Relaxed surfaces of AlF3 (P6/mmm)

Miller indices refer to the conventional cell with roughly a = 9.5 Å, c = 3.6 Å. A slab's termination, or an adsorbate's site, needn't be the most stable one. Unless it was free, the lattice is the bulk crystal's, which may come from another functional.

A (10-10) slab (24 Al and 72 F atoms), relaxed in r2SCAN:
96
Lattice="7.1949 0 0 0 9.5424 0 0 0 30.448" pbc="T T F"
F 3.597 2.578 6.939
F 0 6.964 6.939
F 0 4.7 8.204
F 3.597 4.842 8.204
Al 3.597 3.007 8.542
Al 0 6.536 8.542
F 1.734 3.011 8.649
F 5.461 3.011 8.649
F 1.863 6.532 8.649
F 5.332 6.532 8.649
Al 0 3.073 8.883
Al 3.597 6.469 8.883
F 0 1.306 9.154
F 3.597 1.304 9.208
F 0 8.238 9.208
F 3.597 8.236 9.154
F 1.799 0 10.437
Al 3.597 0.018 10.427
F 5.396 0 10.437
F 3.597 3.567 10.352
F 0 5.975 10.352
Al 0 9.524 10.427
F 0 3.493 10.553
F 3.597 6.049 10.553
F 0 1.249 11.733
F 3.597 1.257 11.746
F 0 8.286 11.746
F 3.597 8.293 11.733
Al 3.597 4.721 11.755
Al 0 4.821 11.755
F 1.799 4.771 11.75
F 5.396 4.771 11.75
F 0 3.511 13.027
F 3.597 3.459 12.998
F 3.597 6.031 13.027
F 0 6.083 12.998
F 1.797 1.747 13.475
Al 3.597 1.724 13.483
F 5.398 1.747 13.475
Al 0 1.764 13.471
Al 0 7.818 13.483
F 1.8 7.795 13.475
Al 3.597 7.778 13.471
F 5.395 7.795 13.475
F 0 0.013 13.92
F 3.597 9.529 13.92
F 0 2.193 15.226
F 3.597 2.193 15.222
F 0 7.349 15.222
F 3.597 7.349 15.226
F 3.597 0.013 16.528
F 0 9.529 16.528
Al 0 1.724 16.965
F 1.8 1.747 16.973
F 5.395 1.747 16.973
Al 3.597 1.764 16.977
Al 0 7.778 16.977
F 1.797 7.795 16.973
Al 3.597 7.818 16.965
F 5.398 7.795 16.973
F 3.597 3.511 17.421
F 0 6.031 17.421
F 0 3.459 17.45
F 3.597 6.083 17.45
F 3.597 1.249 18.715
F 0 1.257 18.702
Al 0 4.721 18.693
F 1.799 4.771 18.698
Al 3.597 4.821 18.693
F 5.396 4.771 18.698
F 0 8.293 18.715
F 3.597 8.286 18.702
F 3.597 3.493 19.895
F 0 6.049 19.895
Al 0 0.018 20.021
F 1.799 0 20.011
F 5.396 0 20.011
Al 3.597 9.524 20.021
F 0 3.567 20.096
F 3.597 5.975 20.096
F 0 1.304 21.24
F 3.597 8.238 21.24
F 3.597 1.306 21.294
F 0 8.236 21.294
Al 3.597 3.073 21.565
Al 0 6.469 21.565
F 1.863 3.011 21.798
F 5.332 3.011 21.798
F 1.734 6.532 21.798
F 5.461 6.532 21.798
Al 0 3.007 21.906
Al 3.597 6.536 21.906
F 3.597 4.7 22.244
F 0 4.842 22.244
F 0 2.578 23.509
F 3.597 6.964 23.509

A (10-11) slab (24 Al and 72 F atoms), relaxed in r2SCAN:
96
Lattice="9.5424 0 0 4.7712 9.0131 0 0 0 29.0195" pbc="T T F"
F 6.68 0.188 7.111
F 2.8 0.498 7.239
F 9.58 5.369 8.085
F 6.033 8.233 8.744
Al 7.812 8.823 8.702
Al 11.266 8.805 8.683
F 4.773 0.301 8.84
F 13.062 8.202 8.77
F 6.381 3.519 8.997
F 8.267 7.237 9.281
F 10.821 7.24 9.332
Al 4.791 7.271 9.496
Al 9.534 5.941 9.642
F 5.963 5.989 9.699
F 3.546 5.968 9.761
F 2.721 0.639 10.228
F 6.838 0.695 10.166
F 10.927 4.81 10.19
F 8.255 4.858 10.293
Al 6.53 4.377 10.42
Al 3.019 4.545 10.714
F 4.693 4.085 10.796
F 4.799 8 11.068
F 2.573 2.894 11.169
F 6.966 2.919 11.414
F 9.582 6.618 11.422
F 4.762 1.585 11.553
Al 6.534 1.262 11.847
Al 3.014 1.283 11.899
F 6.497 5.296 12.067
F 8.269 0.861 12.238
F 1.282 0.891 12.266
F 2.898 5.261 12.266
F 10.805 8.615 12.369
F 8.28 8.653 12.451
Al 4.777 8.731 12.747
Al 9.546 7.459 12.992
F 13.052 7.519 13.142
F 6.036 7.532 13.2
F 6.347 1.845 13.542
F 3.113 2.07 13.526
F 8.248 6.357 13.623
F 10.829 6.4 13.719
Al 6.513 5.888 13.761
F 4.76 5.48 13.926
Al 12.566 5.966 13.916
F 9.537 0.302 14.429
F 6.957 4.247 14.385
F 2.586 4.369 14.634
F 9.548 8.314 14.591
Al 6.519 2.649 15.104
F 4.782 3.136 15.094
F 8.256 2.216 15.3
Al 3.029 2.727 15.259
F 1.294 2.258 15.396
F 6.43 6.545 15.493
F 12.738 6.77 15.477
F 3.507 1.083 15.819
F 6.033 1.096 15.877
Al 9.539 1.156 16.028
Al 9.537 8.897 16.272
F 6.033 8.975 16.568
F 8.279 0 16.65
F 6.644 3.354 16.753
F 8.261 7.724 16.754
F 10.816 7.754 16.781
F 3.045 3.319 16.952
Al 6.529 7.332 17.121
Al 12.551 7.353 17.172
F 4.781 7.03 17.466
F 9.503 1.997 17.597
F 12.119 5.696 17.606
F 6.969 5.722 17.85
F 4.743 0.615 17.951
F 4.85 4.531 18.223
Al 6.524 4.07 18.306
Al 3.013 4.238 18.6
F 10.83 3.757 18.726
F 8.157 3.805 18.83
F 6.822 7.976 18.792
F 12.247 7.92 18.853
F 3.579 2.626 19.32
F 5.996 2.647 19.259
Al 9.551 2.674 19.378
Al 4.751 1.344 19.523
F 1.276 1.378 19.739
F 8.263 1.375 19.687
F 3.162 5.097 20.023
F 6.022 0.413 20.25
F 4.77 8.315 20.179
F 3.51 0.382 20.276
Al 6.501 8.806 20.318
Al 12.59 8.823 20.336
F 9.505 3.246 20.934
F 6.743 8.117 21.781
F 12.405 8.427 21.908

A (11-21) slab (24 Al and 72 F atoms), relaxed in r2SCAN:
96
Lattice="10.198 0 0 -3.1955 9.6845 0 0 0 25.4098" pbc="T T F"
F 4.165 9.092 5.792
F 9.092 3.292 7.019
F 5.899 7.814 7.05
F 0.077 9.632 7.125
F 7.909 5.482 7.436
Al 4.13 8.788 7.395
F 2.557 9.523 7.751
F 4.864 4.108 7.947
Al 6.933 6.78 7.87
F 1.913 5.41 8.099
F 3.695 7.344 8.275
Al 8.595 3.849 8.469
Al 0.916 9.354 8.509
F 8.167 0.1 8.581
F -2.194 7.778 8.729
F 1.236 7.705 8.953
F 5.926 6.153 9.055
F 7.01 3.807 9.156
Al 2.466 6.365 9.345
F 9.113 2.383 9.397
Al 5.271 4.449 9.529
F -0.598 9.455 9.538
F -0.894 4.961 9.619
F 4.822 0.539 9.868
F 0.084 0.105 9.96
F 3.756 5.277 9.975
Al 8.665 0.856 10.218
F 4.837 2.934 10.371
Al -1.861 8.558 10.381
F 7.024 1.533 10.497
F 1.331 5.667 10.587
F -0.681 7.244 10.735
F 2.993 7.502 10.748
F 4.922 9.035 11.023
F 6.004 4.995 11.128
F 7.07 7.481 11.106
Al 5.366 1.492 11.279
Al -0.275 5.564 11.275
F 9.262 1.523 11.8
F -0.001 3.862 11.808
F -1.517 9.385 11.903
F 8.279 5.488 11.991
F 3.739 1.334 12.089
F 2.695 9.668 12.105
Al 3.779 8.215 12.178
Al 6.629 6.167 12.317
F 4.965 6.865 12.424
F 5.986 2.528 12.591
F 0.359 6.247 12.818
F 1.381 1.91 12.986
Al -0.283 2.609 13.093
Al 2.566 0.56 13.232
F 2.606 7.442 13.321
F 0.455 8.792 13.305
F 8.264 3.288 13.419
F 4.667 9.075 13.506
F 6.346 4.913 13.601
F 7.282 7.252 13.61
Al 6.62 3.211 14.134
Al 0.979 7.284 14.13
F 9.473 1.294 14.304
F 0.341 3.78 14.282
F -1.772 9.424 14.387
F 3.352 1.273 14.662
F 7.026 1.531 14.675
F 5.014 3.108 14.823
F -0.679 7.243 14.913
Al 8.206 0.217 15.029
F 1.509 5.841 15.039
Al -2.32 7.92 15.192
F 2.589 3.498 15.435
F 1.523 8.237 15.542
F 6.261 8.67 15.45
F 7.239 3.815 15.79
Al 1.074 4.326 15.88
F 3.748 9.005 15.871
F 7.431 6.392 16.013
Al 3.88 2.41 16.065
F -0.664 4.968 16.254
F 0.419 2.623 16.355
F 5.109 1.07 16.456
F 8.54 0.998 16.68
F -1.822 8.675 16.829
Al 7.948 4.926 16.941
Al 2.234 9.105 16.901
F 2.65 1.432 17.135
F 4.432 3.366 17.311
Al -0.588 1.995 17.54
F 1.481 4.667 17.463
F 0.593 8.937 17.659
F 8.635 3.293 17.974
Al -0.98 9.672 18.015
F 3.073 8.828 18.285
F 0.446 0.962 18.36
F 7.451 5.484 18.391
F -1.016 9.368 19.618
